Relaxed structures: In0.4375Ga0.5625P/ZnS0.4375Se0.5625 on GaAs(110)

Each layer is strained to the substrate's lattice, and an alloy is one quasirandom cell.

A superlattice of the two layers (Ga18In14P32S14Se18Zn32), relaxed in r2SCAN:
128
Lattice="7.9917 0 0 0 11.302 0 0 0 31.2775" pbc="T T T"
P 2.001 9.839 0.912
P 5.992 9.793 0.95
P 2.094 4.223 0.951
P 5.896 4.149 1.082
Ga 4.003 5.556 1.146
In 7.978 5.576 1.102
In 4.015 11.295 1.115
In 7.973 11.291 1.102
In 2.017 8.503 3.04
P 7.883 1.486 3.135
In 2.007 2.893 3.099
Ga 5.976 2.891 3.099
P 3.994 6.922 3.085
In 5.973 8.499 3.103
P 4.097 1.467 3.156
P 0 7.007 3.169
P 5.993 4.274 5.042
P 2.003 10.137 4.997
Ga 4.023 0.103 5.072
Ga 7.955 0.112 5.069
P 1.993 4.385 5.146
Ga 4.027 5.635 5.074
Ga 7.955 5.646 5.076
P 5.977 10.025 5.149
P 0 1.588 6.929
P 3.992 1.566 6.916
P 7.887 7.109 6.912
In 2.019 8.493 6.931
Ga 2.011 2.902 6.971
Ga 5.978 2.886 6.969
P 4.104 7.022 6.999
Ga 5.977 8.489 6.965
P 2.095 4.255 8.901
P 5.992 9.804 8.908
In 4.031 0.08 8.97
In 7.954 0.08 8.971
P 5.908 4.15 8.99
Ga 4.036 5.617 8.952
In 7.964 5.64 8.975
P 1.997 9.918 8.997
In 2.014 2.892 11.045
Ga 5.977 2.886 11.017
P 3.998 6.883 10.977
In 2.024 8.474 11.047
P 4.106 1.46 11.088
P 7.882 1.49 11.074
P 0.004 6.973 11.119
In 5.973 8.47 11.054
Ga 4.024 0.116 13.015
Ga 7.959 0.117 13.001
P 5.991 4.259 12.964
Ga 4.027 5.64 12.995
Ga 7.954 5.641 13.048
P 2.002 10.151 12.96
P 1.995 4.366 13.115
P 5.985 10.027 13.078
Ga 5.991 2.772 14.815
In 1.988 8.484 14.849
P 0.001 1.472 14.937
P 3.988 1.476 14.932
Ga 1.994 2.816 14.891
P 4.085 7.065 14.885
P 7.891 7.068 14.92
Ga 5.992 8.471 14.869
Zn 4.009 11.25 16.717
S 1.98 4.236 16.815
Se 5.995 4.217 16.823
Zn 0.042 5.675 16.785
Zn 3.935 5.667 16.765
S 5.997 9.853 16.799
Zn 7.975 11.301 16.772
S 1.986 9.944 16.933
Zn 5.982 8.361 18.645
S 0.02 1.357 18.716
Se 3.981 1.37 18.713
Zn 6.065 2.68 18.738
Zn 1.935 2.758 18.662
S 0.013 7.082 18.691
S 3.964 7.077 18.679
Zn 1.988 8.43 18.748
Se 1.989 4.245 20.608
Se 6.001 4.251 20.611
Zn 0.003 5.691 20.572
Zn 3.99 5.683 20.563
S 1.984 9.846 20.638
Se 6.002 9.854 20.597
Zn 0.072 11.241 20.583
Zn 3.918 11.188 20.633
Se 0.018 1.363 22.583
Se 3.977 1.361 22.582
Zn 1.996 2.835 22.62
Zn 5.991 2.776 22.569
Se 0.023 7.077 22.582
Se 3.981 7.072 22.593
Zn 1.995 8.533 22.583
Zn 6.005 8.476 22.619
S 1.992 4.23 24.508
Se 6.005 4.231 24.535
Zn 0.074 5.607 24.538
S 1.998 9.856 24.519
S 6.013 9.851 24.509
Zn 4.009 11.13 24.494
Zn 0.01 11.18 24.542
Zn 3.929 5.6 24.573
Zn 1.937 2.743 26.329
Zn 6.001 8.361 26.333
S 0.028 1.337 26.392
Se 3.984 1.36 26.389
Zn 6.073 2.681 26.437
S 0.024 7.083 26.369
S 3.983 7.081 26.408
Zn 2.002 8.42 26.393
Zn 0.007 5.666 28.232
Se 1.995 4.243 28.263
Se 6.011 4.238 28.332
Zn 4.005 5.65 28.274
S 1.99 9.825 28.295
Se 6.002 9.836 28.296
Zn 0.07 11.226 28.275
Zn 3.924 11.159 28.301
Se 3.991 1.429 30.189
Se 0.009 1.478 30.199
Se 0.012 7.095 30.214
Zn 2.026 2.907 30.323
Se 3.993 6.996 30.348
Zn 2.022 8.536 30.278
Zn 5.974 8.475 30.336
Zn 5.969 2.893 30.392
